Relaxed structures from a DFT study of the Nb adatom on Si-terminated C40 NbSi2(10-11)

They can include metastable forms and reference structures, such as a clean host or a free molecule. Learned potentials proposed many of the starting structures, and made any amorphous part.

A slab (Nb22Si51), relaxed in r2SCAN with the first 33 atoms held:
73
Lattice="7.1914 7.782 0 -7.1914 7.782 0 0 0 24" pbc="T T F"
Nb 1.199 2.395 6.5
Si -5.934 7.565 6.529
Si -1.14 7.565 6.529
Si 3.654 7.565 6.529
Nb -1.198 10.177 6.5
Nb 3.596 10.177 6.5
Si 0 4.656 7.028
Si -2.397 12.438 7.028
Si 2.397 12.438 7.028
Si -3.654 6.863 7.642
Si 1.14 6.863 7.642
Si 5.934 6.863 7.642
Si -1.257 1.638 7.699
Si -3.654 9.42 7.699
Si 1.14 9.421 7.699
Si -2.397 3.845 8.313
Si 2.397 3.845 8.313
Si 0 11.627 8.313
Nb -1.198 6.106 8.841
Nb 3.596 6.106 8.841
Si -5.934 8.718 8.812
Si -1.14 8.718 8.812
Si 3.654 8.718 8.812
Nb 1.199 13.888 8.841
Nb 0 3.143 9.426
Nb -2.397 10.925 9.426
Nb 2.397 10.925 9.426
Si -3.537 5.35 10.04
Si 1.257 5.35 10.04
Nb -3.596 7.962 10.012
Nb 1.199 7.962 10.012
Nb 5.993 7.962 10.012
Si -1.14 13.132 10.04
Si -4.791 10.226 10.493
Si -0.017 10.249 10.537
Si 4.798 10.236 10.498
Si -1.249 4.654 11.144
Si 3.527 4.679 11.111
Si -6.07 7.188 11.218
Si -1.254 7.172 11.226
Si 3.557 7.213 11.201
Si 1.142 12.436 11.171
Si -0.02 1.628 11.836
Si -2.358 9.396 11.825
Si 2.39 9.4 11.843
Nb -3.562 3.864 12.328
Nb 1.212 3.872 12.286
Si -3.534 6.498 12.407
Si 1.243 6.495 12.409
Si -1.161 14.263 12.435
Nb -1.168 11.656 12.479
Nb -4.826 8.748 12.934
Nb 4.795 8.777 12.913
Nb 0.002 8.727 12.978
Si -3.621 10.947 13.221
Si -1.133 3.215 13.429
Nb 3.574 5.727 13.455
Nb -1.164 5.76 13.492
Si 1.261 10.949 13.516
Nb 1.292 13.546 13.515
Si -0.01 0.239 14.015
Si 2.525 7.968 14
Si -2.398 8.053 13.976
Si 1.221 5.16 14.639
Si 1.12 2.674 14.735
Si -3.496 5.154 14.669
Si 3.618 10.403 14.752
Si -2.547 11.915 15.093
Si -0.132 12.239 15.086
Si -3.704 9.577 15.342
Nb -1.045 9.911 15.315
Si -1.192 1.819 15.433
Si 1.455 9.428 15.457

A slab (Nb22Si51), relaxed in r2SCAN with the first 33 atoms held:
73
Lattice="7.1914 7.782 0 -7.1914 7.782 0 0 0 24" pbc="T T F"
Nb 1.199 2.395 6.5
Si -5.934 7.565 6.529
Si -1.14 7.565 6.529
Si 3.654 7.565 6.529
Nb -1.198 10.177 6.5
Nb 3.596 10.177 6.5
Si 0 4.656 7.028
Si -2.397 12.438 7.028
Si 2.397 12.438 7.028
Si -3.654 6.863 7.642
Si 1.14 6.863 7.642
Si 5.934 6.863 7.642
Si -1.257 1.638 7.699
Si -3.654 9.42 7.699
Si 1.14 9.421 7.699
Si -2.397 3.845 8.313
Si 2.397 3.845 8.313
Si 0 11.627 8.313
Nb -1.198 6.106 8.841
Nb 3.596 6.106 8.841
Si -5.934 8.718 8.812
Si -1.14 8.718 8.812
Si 3.654 8.718 8.812
Nb 1.199 13.888 8.841
Nb 0 3.143 9.426
Nb -2.397 10.925 9.426
Nb 2.397 10.925 9.426
Si -3.537 5.35 10.04
Si 1.257 5.35 10.04
Nb -3.596 7.962 10.012
Nb 1.199 7.962 10.012
Nb 5.993 7.962 10.012
Si -1.14 13.132 10.04
Si -4.8 10.233 10.52
Si 0.003 10.24 10.489
Si 4.801 10.232 10.506
Si -1.257 4.661 11.159
Si 3.56 4.667 11.153
Si -6.064 7.169 11.223
Si -1.248 7.182 11.239
Si 3.551 7.198 11.222
Si 1.154 12.437 11.155
Si 0.024 1.629 11.819
Si -2.423 9.413 11.816
Si 2.384 9.434 11.808
Nb -1.191 11.646 12.321
Nb 1.228 3.919 12.368
Si -3.542 6.476 12.431
Si 1.261 6.537 12.35
Nb 3.634 11.628 12.351
Si -1.163 14.276 12.422
Nb -4.805 8.713 12.921
Nb -0.015 8.786 12.905
Nb 4.796 8.756 12.931
Si -1.076 3.152 13.402
Si -3.568 10.949 13.423
Si 1.211 11.006 13.398
Nb 3.619 5.749 13.503
Nb 1.233 13.537 13.511
Nb -1.166 5.765 13.56
Si 0.052 0.319 14
Si -2.383 8.024 14
Si 2.437 8.051 13.994
Si -3.575 5.114 14.703
Si 1.322 5.425 14.729
Si -1.339 10.449 14.728
Si -1.122 13.009 14.655
Si 3.715 10.371 14.795
Nb 1.232 2.9 14.931
Si -0.043 7.415 15.246
Si -1.158 1.821 15.413
Si -3.567 9.553 15.411
Si 0.984 9.55 15.455

A slab (Nb22Si51), relaxed in r2SCAN with the first 33 atoms held:
73
Lattice="7.1914 7.782 0 -7.1914 7.782 0 0 0 24" pbc="T T F"
Nb 1.199 2.395 6.5
Si -5.934 7.565 6.529
Si -1.14 7.565 6.529
Si 3.654 7.565 6.529
Nb -1.198 10.177 6.5
Nb 3.596 10.177 6.5
Si 0 4.656 7.028
Si -2.397 12.438 7.028
Si 2.397 12.438 7.028
Si -3.654 6.863 7.642
Si 1.14 6.863 7.642
Si 5.934 6.863 7.642
Si -1.257 1.638 7.699
Si -3.654 9.42 7.699
Si 1.14 9.421 7.699
Si -2.397 3.845 8.313
Si 2.397 3.845 8.313
Si 0 11.627 8.313
Nb -1.198 6.106 8.841
Nb 3.596 6.106 8.841
Si -5.934 8.718 8.812
Si -1.14 8.718 8.812
Si 3.654 8.718 8.812
Nb 1.199 13.888 8.841
Nb 0 3.143 9.426
Nb -2.397 10.925 9.426
Nb 2.397 10.925 9.426
Si -3.537 5.35 10.04
Si 1.257 5.35 10.04
Nb -3.596 7.962 10.012
Nb 1.199 7.962 10.012
Nb 5.993 7.962 10.012
Si -1.14 13.132 10.04
Si -4.789 10.241 10.5
Si 0.006 10.237 10.499
Si 4.787 10.236 10.514
Si -1.247 4.657 11.161
Si 3.547 4.656 11.156
Si -6.04 7.202 11.247
Si -1.261 7.192 11.234
Si 3.527 7.196 11.237
Si 1.15 12.453 11.183
Si -0.024 1.67 11.796
Si -2.425 9.416 11.837
Si 2.379 9.425 11.831
Nb 1.236 3.867 12.332
Nb -1.166 11.622 12.332
Nb -3.549 3.874 12.354
Si 5.946 6.442 12.354
Si -3.572 6.509 12.405
Si 1.216 6.5 12.416
Nb -0.005 8.782 12.911
Nb -4.814 8.799 12.988
Nb 4.749 8.783 12.97
Si 1.27 10.988 13.427
Si -1.142 3.193 13.493
Nb -1.194 5.745 13.51
Nb 3.603 5.754 13.507
Si -3.541 11.006 13.45
Nb 1.212 13.557 13.561
Si -0.108 0.158 13.784
Si -2.306 7.989 14.014
Si 2.379 8.002 14.039
Si -3.537 5.207 14.721
Si 1.229 5.282 14.682
Si -1.184 12.927 14.664
Si 1.051 2.845 14.751
Si -1.139 10.39 14.79
Si 3.423 10.511 14.793
Si -1.125 1.595 15.395
Si -3.504 9.528 15.361
Si 1.169 9.558 15.427
Nb -5.787 8.35 15.654

A slab (Nb22Si51), relaxed in r2SCAN with the first 33 atoms held:
73
Lattice="7.1914 7.782 0 -7.1914 7.782 0 0 0 24" pbc="T T F"
Nb 1.199 2.395 6.5
Si -5.934 7.565 6.529
Si -1.14 7.565 6.529
Si 3.654 7.565 6.529
Nb -1.198 10.177 6.5
Nb 3.596 10.177 6.5
Si 0 4.656 7.028
Si -2.397 12.438 7.028
Si 2.397 12.438 7.028
Si -3.654 6.863 7.642
Si 1.14 6.863 7.642
Si 5.934 6.863 7.642
Si -1.257 1.638 7.699
Si -3.654 9.42 7.699
Si 1.14 9.421 7.699
Si -2.397 3.845 8.313
Si 2.397 3.845 8.313
Si 0 11.627 8.313
Nb -1.198 6.106 8.841
Nb 3.596 6.106 8.841
Si -5.934 8.718 8.812
Si -1.14 8.718 8.812
Si 3.654 8.718 8.812
Nb 1.199 13.888 8.841
Nb 0 3.143 9.426
Nb -2.397 10.925 9.426
Nb 2.397 10.925 9.426
Si -3.537 5.35 10.04
Si 1.257 5.35 10.04
Nb -3.596 7.962 10.012
Nb 1.199 7.962 10.012
Nb 5.993 7.962 10.012
Si -1.14 13.132 10.04
Si -4.796 10.226 10.491
Si -0.016 10.239 10.54
Si 4.8 10.233 10.496
Si -1.241 4.664 11.148
Si 3.541 4.669 11.134
Si -6.06 7.197 11.212
Si -1.245 7.183 11.244
Si 3.551 7.178 11.224
Si 1.15 12.434 11.158
Si -0.024 1.654 11.806
Si 2.415 9.371 11.823
Si -2.36 9.387 11.871
Nb -3.555 3.866 12.317
Nb 1.215 3.869 12.305
Si -1.149 14.304 12.28
Si -3.558 6.505 12.435
Si 1.22 6.502 12.422
Nb -1.171 11.687 12.453
Nb -4.836 8.751 12.907
Nb 4.804 8.767 12.907
Nb 0.003 8.738 12.986
Si -3.635 10.944 13.248
Si 1.339 10.934 13.315
Si -1.131 3.206 13.425
Nb -1.19 5.744 13.511
Nb 3.612 5.726 13.514
Nb 1.23 13.52 13.519
Si 0.009 0.276 14.003
Si -2.437 8.005 14.039
Si 2.488 7.974 14.006
Si 1.221 5.163 14.649
Si -1.239 13.552 14.585
Si 1.137 2.628 14.734
Si -3.559 5.115 14.68
Si 3.658 10.378 14.756
Si -2.302 11.368 15.101
Si -1.182 1.824 15.438
Si -3.822 9.479 15.405
Nb 0.151 11.56 15.373
Si 1.405 9.419 15.454

A slab (Nb22Si51), relaxed in r2SCAN with the first 33 atoms held:
73
Lattice="7.1914 7.782 0 -7.1914 7.782 0 0 0 24" pbc="T T F"
Nb 1.199 2.395 6.5
Si -5.934 7.565 6.529
Si -1.14 7.565 6.529
Si 3.654 7.565 6.529
Nb -1.198 10.177 6.5
Nb 3.596 10.177 6.5
Si 0 4.656 7.028
Si -2.397 12.438 7.028
Si 2.397 12.438 7.028
Si -3.654 6.863 7.642
Si 1.14 6.863 7.642
Si 5.934 6.863 7.642
Si -1.257 1.638 7.699
Si -3.654 9.42 7.699
Si 1.14 9.421 7.699
Si -2.397 3.845 8.313
Si 2.397 3.845 8.313
Si 0 11.627 8.313
Nb -1.198 6.106 8.841
Nb 3.596 6.106 8.841
Si -5.934 8.718 8.812
Si -1.14 8.718 8.812
Si 3.654 8.718 8.812
Nb 1.199 13.888 8.841
Nb 0 3.143 9.426
Nb -2.397 10.925 9.426
Nb 2.397 10.925 9.426
Si -3.537 5.35 10.04
Si 1.257 5.35 10.04
Nb -3.596 7.962 10.012
Nb 1.199 7.962 10.012
Nb 5.993 7.962 10.012
Si -1.14 13.132 10.04
Si -4.79 10.231 10.512
Si 0.002 10.237 10.502
Si 4.799 10.227 10.514
Si -1.252 4.665 11.146
Si 3.567 4.662 11.168
Si -6.074 7.172 11.222
Si -1.247 7.201 11.214
Si 3.539 7.189 11.249
Si 1.158 12.435 11.158
Si 0.017 1.624 11.82
Si -2.411 9.4 11.84
Si 2.382 9.42 11.838
Nb -3.556 3.87 12.32
Nb 1.241 3.877 12.347
Nb -1.17 11.637 12.335
Si -3.562 6.49 12.414
Si 1.202 6.513 12.383
Si 6.003 6.5 12.446
Nb -4.79 8.718 12.913
Nb -0.01 8.789 12.918
Nb 4.777 8.771 12.976
Si -1.075 3.191 13.409
Si -3.546 10.948 13.438
Si 1.261 10.998 13.43
Nb -1.207 5.746 13.511
Nb 3.582 5.73 13.548
Nb 1.211 13.557 13.497
Si 0.083 0.357 14.013
Si -2.337 7.999 14.011
Si 2.364 8.011 14.053
Si 1.177 5.359 14.633
Si -3.597 5.161 14.664
Si -1.154 12.956 14.67
Si -1.211 10.394 14.756
Si 3.483 10.471 14.755
Nb 1.342 2.722 14.945
Si -1.221 1.815 15.409
Si -3.479 9.524 15.418
Si 1.174 9.608 15.44
Si -0.726 4.321 15.749

A slab (Nb22Si51), relaxed in r2SCAN with the first 33 atoms held:
73
Lattice="7.1914 7.782 0 -7.1914 7.782 0 0 0 24" pbc="T T F"
Nb 1.199 2.395 6.5
Si -5.934 7.565 6.529
Si -1.14 7.565 6.529
Si 3.654 7.565 6.529
Nb -1.198 10.177 6.5
Nb 3.596 10.177 6.5
Si 0 4.656 7.028
Si -2.397 12.438 7.028
Si 2.397 12.438 7.028
Si -3.654 6.863 7.642
Si 1.14 6.863 7.642
Si 5.934 6.863 7.642
Si -1.257 1.638 7.699
Si -3.654 9.42 7.699
Si 1.14 9.421 7.699
Si -2.397 3.845 8.313
Si 2.397 3.845 8.313
Si 0 11.627 8.313
Nb -1.198 6.106 8.841
Nb 3.596 6.106 8.841
Si -5.934 8.718 8.812
Si -1.14 8.718 8.812
Si 3.654 8.718 8.812
Nb 1.199 13.888 8.841
Nb 0 3.143 9.426
Nb -2.397 10.925 9.426
Nb 2.397 10.925 9.426
Si -3.537 5.35 10.04
Si 1.257 5.35 10.04
Nb -3.596 7.962 10.012
Nb 1.199 7.962 10.012
Nb 5.993 7.962 10.012
Si -1.14 13.132 10.04
Si -4.796 10.23 10.521
Si -0.002 10.23 10.508
Si 4.797 10.226 10.502
Si -1.248 4.653 11.151
Si 3.552 4.668 11.162
Si -6.057 7.178 11.232
Si -1.249 7.181 11.243
Si 3.533 7.208 11.216
Si 1.155 12.435 11.157
Si 0.011 1.616 11.833
Si -2.41 9.389 11.83
Si 2.371 9.428 11.832
Nb -3.554 3.853 12.326
Nb 1.206 3.895 12.338
Nb -1.185 11.642 12.331
Si -3.553 6.479 12.424
Si 1.253 6.533 12.372
Si -1.152 14.286 12.426
Nb 4.763 8.748 12.942
Nb -0.021 8.788 12.94
Nb -4.806 8.727 12.96
Si -1.113 3.147 13.379
Si -3.593 10.99 13.418
Nb -1.157 5.728 13.514
Nb 3.648 5.776 13.535
Si 1.265 10.996 13.452
Nb 1.231 13.542 13.502
Si 0.02 0.303 14.008
Si -2.342 7.975 14.014
Si 2.368 8.039 14.054
Si 1.203 5.44 14.63
Si -3.563 5.159 14.665
Si -1.085 12.905 14.668
Si -1.25 10.391 14.755
Si 3.52 10.413 14.753
Nb 1.121 2.761 14.961
Si -1.304 1.808 15.375
Si -3.616 9.534 15.364
Si 1.178 9.609 15.454
Si 3.097 4.342 15.704

A slab (Nb22Si51), relaxed in r2SCAN with the first 33 atoms held:
73
Lattice="7.1914 7.782 0 -7.1914 7.782 0 0 0 24" pbc="T T F"
Nb 1.199 2.395 6.5
Si -5.934 7.565 6.529
Si -1.14 7.565 6.529
Si 3.654 7.565 6.529
Nb -1.198 10.177 6.5
Nb 3.596 10.177 6.5
Si 0 4.656 7.028
Si -2.397 12.438 7.028
Si 2.397 12.438 7.028
Si -3.654 6.863 7.642
Si 1.14 6.863 7.642
Si 5.934 6.863 7.642
Si -1.257 1.638 7.699
Si -3.654 9.42 7.699
Si 1.14 9.421 7.699
Si -2.397 3.845 8.313
Si 2.397 3.845 8.313
Si 0 11.627 8.313
Nb -1.198 6.106 8.841
Nb 3.596 6.106 8.841
Si -5.934 8.718 8.812
Si -1.14 8.718 8.812
Si 3.654 8.718 8.812
Nb 1.199 13.888 8.841
Nb 0 3.143 9.426
Nb -2.397 10.925 9.426
Nb 2.397 10.925 9.426
Si -3.537 5.35 10.04
Si 1.257 5.35 10.04
Nb -3.596 7.962 10.012
Nb 1.199 7.962 10.012
Nb 5.993 7.962 10.012
Si -1.14 13.132 10.04
Si -4.793 10.225 10.505
Si -0.005 10.232 10.523
Si 4.796 10.247 10.478
Si 3.543 4.648 11.142
Si -1.242 4.671 11.146
Si -6.041 7.18 11.228
Si -1.259 7.201 11.24
Si 3.526 7.19 11.229
Si 1.14 12.429 11.165
Si 0.001 1.622 11.835
Si -2.409 9.407 11.845
Si 2.351 9.409 11.867
Nb 1.226 3.858 12.325
Nb 3.625 11.636 12.337
Nb -1.196 11.669 12.324
Si -3.571 6.49 12.428
Si 1.231 6.515 12.417
Si -1.155 14.279 12.417
Nb -4.816 8.762 12.928
Nb 4.792 8.792 12.902
Nb -0.033 8.778 13.006
Si -1.146 3.239 13.365
Si -3.534 10.965 13.424
Nb -1.185 5.769 13.506
Nb 3.599 5.756 13.478
Si 1.267 10.993 13.49
Nb 1.224 13.521 13.51
Si 0.037 0.231 14.05
Si -2.426 7.999 14.06
Si 2.376 8 14.14
Si 1.212 5.164 14.645
Si -3.555 5.178 14.678
Si -1.139 12.931 14.703
Si 1.268 2.63 14.766
Si 3.479 10.398 14.796
Si -1.324 10.45 14.75
Nb 4.812 7.57 15.229
Si -1.1 1.999 15.402
Si -3.615 9.581 15.451
Si 1.137 9.618 15.5

A slab (Nb22Si51), relaxed in r2SCAN with the first 33 atoms held:
73
Lattice="7.1914 7.782 0 -7.1914 7.782 0 0 0 24" pbc="T T F"
Nb 1.199 2.395 6.5
Si -5.934 7.565 6.529
Si -1.14 7.565 6.529
Si 3.654 7.565 6.529
Nb -1.198 10.177 6.5
Nb 3.596 10.177 6.5
Si 0 4.656 7.028
Si -2.397 12.438 7.028
Si 2.397 12.438 7.028
Si -3.654 6.863 7.642
Si 1.14 6.863 7.642
Si 5.934 6.863 7.642
Si -1.257 1.638 7.699
Si -3.654 9.42 7.699
Si 1.14 9.421 7.699
Si -2.397 3.845 8.313
Si 2.397 3.845 8.313
Si 0 11.627 8.313
Nb -1.198 6.106 8.841
Nb 3.596 6.106 8.841
Si -5.934 8.718 8.812
Si -1.14 8.718 8.812
Si 3.654 8.718 8.812
Nb 1.199 13.888 8.841
Nb 0 3.143 9.426
Nb -2.397 10.925 9.426
Nb 2.397 10.925 9.426
Si -3.537 5.35 10.04
Si 1.257 5.35 10.04
Nb -3.596 7.962 10.012
Nb 1.199 7.962 10.012
Nb 5.993 7.962 10.012
Si -1.14 13.132 10.04
Si -4.795 10.24 10.499
Si 0.004 10.238 10.503
Si 4.796 10.228 10.505
Si 3.552 4.66 11.148
Si 1.154 12.437 11.149
Si -1.248 4.651 11.176
Si -6.048 7.192 11.236
Si 3.534 7.188 11.229
Si -1.282 7.184 11.251
Si -2.417 9.446 11.811
Si 2.403 9.405 11.826
Si -0.032 1.628 11.858
Nb 1.22 3.873 12.324
Nb 3.628 11.63 12.315
Nb -1.16 11.651 12.337
Si -3.564 6.486 12.395
Si 1.195 6.489 12.394
Si -1.156 14.298 12.414
Nb 0.009 8.791 12.88
Nb -4.805 8.788 12.951
Nb 4.774 8.755 12.961
Si -3.55 11.019 13.426
Si 1.287 10.966 13.449
Si -1.143 3.215 13.492
Nb 3.603 5.768 13.487
Nb 1.245 13.526 13.501
Nb -1.26 5.766 13.552
Si 2.35 7.96 14.032
Si 0.024 0.216 14.094
Si -2.13 8.211 14.073
Si 1.201 5.231 14.634
Si -1.185 13.007 14.646
Si 1.087 2.676 14.729
Si 3.491 10.227 14.736
Si -3.47 4.755 14.805
Si -1.142 10.464 14.801
Nb -4.071 7.138 15.065
Si 1.167 9.527 15.444
Si -3.727 9.698 15.414
Si -1.199 1.768 15.462

A slab (Nb22Si51), relaxed in r2SCAN with the first 33 atoms held:
73
Lattice="7.1914 7.782 0 -7.1914 7.782 0 0 0 24" pbc="T T F"
Nb 1.199 2.395 6.5
Si -5.934 7.565 6.529
Si -1.14 7.565 6.529
Si 3.654 7.565 6.529
Nb -1.198 10.177 6.5
Nb 3.596 10.177 6.5
Si 0 4.656 7.028
Si -2.397 12.438 7.028
Si 2.397 12.438 7.028
Si -3.654 6.863 7.642
Si 1.14 6.863 7.642
Si 5.934 6.863 7.642
Si -1.257 1.638 7.699
Si -3.654 9.42 7.699
Si 1.14 9.421 7.699
Si -2.397 3.845 8.313
Si 2.397 3.845 8.313
Si 0 11.627 8.313
Nb -1.198 6.106 8.841
Nb 3.596 6.106 8.841
Si -5.934 8.718 8.812
Si -1.14 8.718 8.812
Si 3.654 8.718 8.812
Nb 1.199 13.888 8.841
Nb 0 3.143 9.426
Nb -2.397 10.925 9.426
Nb 2.397 10.925 9.426
Si -3.537 5.35 10.04
Si 1.257 5.35 10.04
Nb -3.596 7.962 10.012
Nb 1.199 7.962 10.012
Nb 5.993 7.962 10.012
Si -1.14 13.132 10.04
Si -4.788 10.237 10.499
Si -0.007 10.236 10.514
Si 4.799 10.241 10.501
Si -1.247 4.656 11.156
Si 3.547 4.671 11.183
Si -6.055 7.192 11.233
Si -1.267 7.196 11.237
Si 3.548 7.202 11.247
Si 1.151 12.439 11.161
Si -0.028 1.635 11.837
Si -2.415 9.425 11.831
Si 2.373 9.451 11.796
Nb 1.23 3.84 12.332
Nb -3.559 3.866 12.332
Si 1.152 6.442 12.354
Si -3.578 6.499 12.416
Nb -1.152 11.656 12.353
Si -1.175 14.291 12.405
Nb -4.799 8.782 12.911
Nb -0.046 8.783 12.971
Nb 4.775 8.799 12.988
Si -3.525 10.987 13.424
Si -1.143 3.224 13.451
Nb -1.191 5.753 13.507
Si 1.255 10.975 13.494
Nb 1.203 13.527 13.51
Nb 3.609 5.775 13.561
Si 2.288 7.941 13.784
Si 0.091 0.208 14.014
Si -2.416 8.002 14.039
Si 1.213 5.145 14.664
Si -3.566 5.281 14.683
Si -1.14 12.991 14.721
Si 1.257 2.608 14.789
Si -1.376 10.516 14.793
Si 3.45 10.627 14.752
Si -1.108 1.747 15.361
Si 1.274 9.377 15.397
Si -3.627 9.558 15.426
Nb 3.802 8.348 15.653

A slab (Nb22Si51), relaxed in r2SCAN with the first 33 atoms held:
73
Lattice="7.1914 7.782 0 -7.1914 7.782 0 0 0 24" pbc="T T F"
Nb 1.199 2.395 6.5
Si -5.934 7.565 6.529
Si -1.14 7.565 6.529
Si 3.654 7.565 6.529
Nb -1.198 10.177 6.5
Nb 3.596 10.177 6.5
Si 0 4.656 7.028
Si -2.397 12.438 7.028
Si 2.397 12.438 7.028
Si -3.654 6.863 7.642
Si 1.14 6.863 7.642
Si 5.934 6.863 7.642
Si -1.257 1.638 7.699
Si -3.654 9.42 7.699
Si 1.14 9.421 7.699
Si -2.397 3.845 8.313
Si 2.397 3.845 8.313
Si 0 11.627 8.313
Nb -1.198 6.106 8.841
Nb 3.596 6.106 8.841
Si -5.934 8.718 8.812
Si -1.14 8.718 8.812
Si 3.654 8.718 8.812
Nb 1.199 13.888 8.841
Nb 0 3.143 9.426
Nb -2.397 10.925 9.426
Nb 2.397 10.925 9.426
Si -3.537 5.35 10.04
Si 1.257 5.35 10.04
Nb -3.596 7.962 10.012
Nb 1.199 7.962 10.012
Nb 5.993 7.962 10.012
Si -1.14 13.132 10.04
Si -4.788 10.233 10.503
Si -0.002 10.233 10.521
Si 4.783 10.225 10.511
Si -1.26 4.647 11.117
Si 3.55 4.65 11.157
Si -6.054 7.194 11.24
Si -1.254 7.218 11.195
Si 3.542 7.183 11.231
Si 1.153 12.44 11.18
Si -0.041 1.642 11.832
Si 2.385 9.412 11.846
Si -2.419 9.403 11.856
Nb 1.199 3.872 12.32
Nb -3.571 3.888 12.353
Si -3.522 6.52 12.369
Si 1.274 6.513 12.37
Nb -1.182 11.623 12.37
Si -1.152 14.275 12.42
Nb -4.854 8.787 12.945
Nb -0.009 8.758 12.947
Nb 4.763 8.762 12.941
Nb -1.093 5.783 13.409
Si -3.601 10.988 13.403
Si -1.2 3.229 13.509
Nb 3.634 5.746 13.51
Si 1.266 10.993 13.473
Nb 1.242 13.602 13.55
Si -0.04 0.249 14.034
Si -2.348 7.93 14.131
Si 2.392 7.991 14.055
Si 1.277 5.256 14.613
Si 1.023 2.692 14.718
Si -1.158 12.976 14.689
Nb -3.288 5.201 14.785
Si 3.594 10.337 14.765
Si -1.098 10.366 14.837
Si -4.46 7.421 15.284
Si -1.22 1.754 15.47
Si 1.196 9.535 15.457
Si -3.948 9.697 15.481

A slab (Nb22Si51), relaxed in r2SCAN with the first 33 atoms held:
73
Lattice="7.1914 7.782 0 -7.1914 7.782 0 0 0 24" pbc="T T F"
Nb 1.199 2.395 6.5
Si -5.934 7.565 6.529
Si -1.14 7.565 6.529
Si 3.654 7.565 6.529
Nb -1.198 10.177 6.5
Nb 3.596 10.177 6.5
Si 0 4.656 7.028
Si -2.397 12.438 7.028
Si 2.397 12.438 7.028
Si -3.654 6.863 7.642
Si 1.14 6.863 7.642
Si 5.934 6.863 7.642
Si -1.257 1.638 7.699
Si -3.654 9.42 7.699
Si 1.14 9.421 7.699
Si -2.397 3.845 8.313
Si 2.397 3.845 8.313
Si 0 11.627 8.313
Nb -1.198 6.106 8.841
Nb 3.596 6.106 8.841
Si -5.934 8.718 8.812
Si -1.14 8.718 8.812
Si 3.654 8.718 8.812
Nb 1.199 13.888 8.841
Nb 0 3.143 9.426
Nb -2.397 10.925 9.426
Nb 2.397 10.925 9.426
Si -3.537 5.35 10.04
Si 1.257 5.35 10.04
Nb -3.596 7.962 10.012
Nb 1.199 7.962 10.012
Nb 5.993 7.962 10.012
Si -1.14 13.132 10.04
Si -4.792 10.228 10.512
Si 0 10.232 10.513
Si 4.785 10.23 10.52
Si 1.143 12.427 11.11
Si -1.233 4.659 11.156
Si 3.555 4.654 11.164
Si -6.062 7.222 11.201
Si -1.256 7.207 11.223
Si 3.541 7.186 11.242
Si -0.026 1.641 11.826
Si -2.41 9.417 11.848
Si 2.397 9.414 11.847
Nb 1.235 3.851 12.34
Si -3.532 6.544 12.341
Nb -3.553 3.903 12.361
Si 1.218 6.499 12.41
Si 6.022 6.517 12.391
Nb -1.149 11.657 12.363
Nb -4.811 8.776 12.932
Nb -0.019 8.771 12.942
Nb 4.768 8.768 12.979
Si -3.533 10.985 13.45
Nb 1.175 13.54 13.435
Si -1.159 3.216 13.466
Nb -1.18 5.777 13.504
Nb 3.609 5.752 13.509
Si 1.292 10.972 13.465
Si 0.002 0.261 14.094
Si -2.419 7.983 14.149
Si 2.377 8.011 14.053
Si 1.262 5.196 14.651
Nb -3.672 5.343 14.698
Si 1.144 2.614 14.767
Si -1.216 10.36 14.794
Si 3.566 10.43 14.791
Si -1.222 12.822 14.784
Si -1.206 1.815 15.471
Si -3.641 9.632 15.455
Si 1.171 9.552 15.458
Si 0.57 14.097 15.84
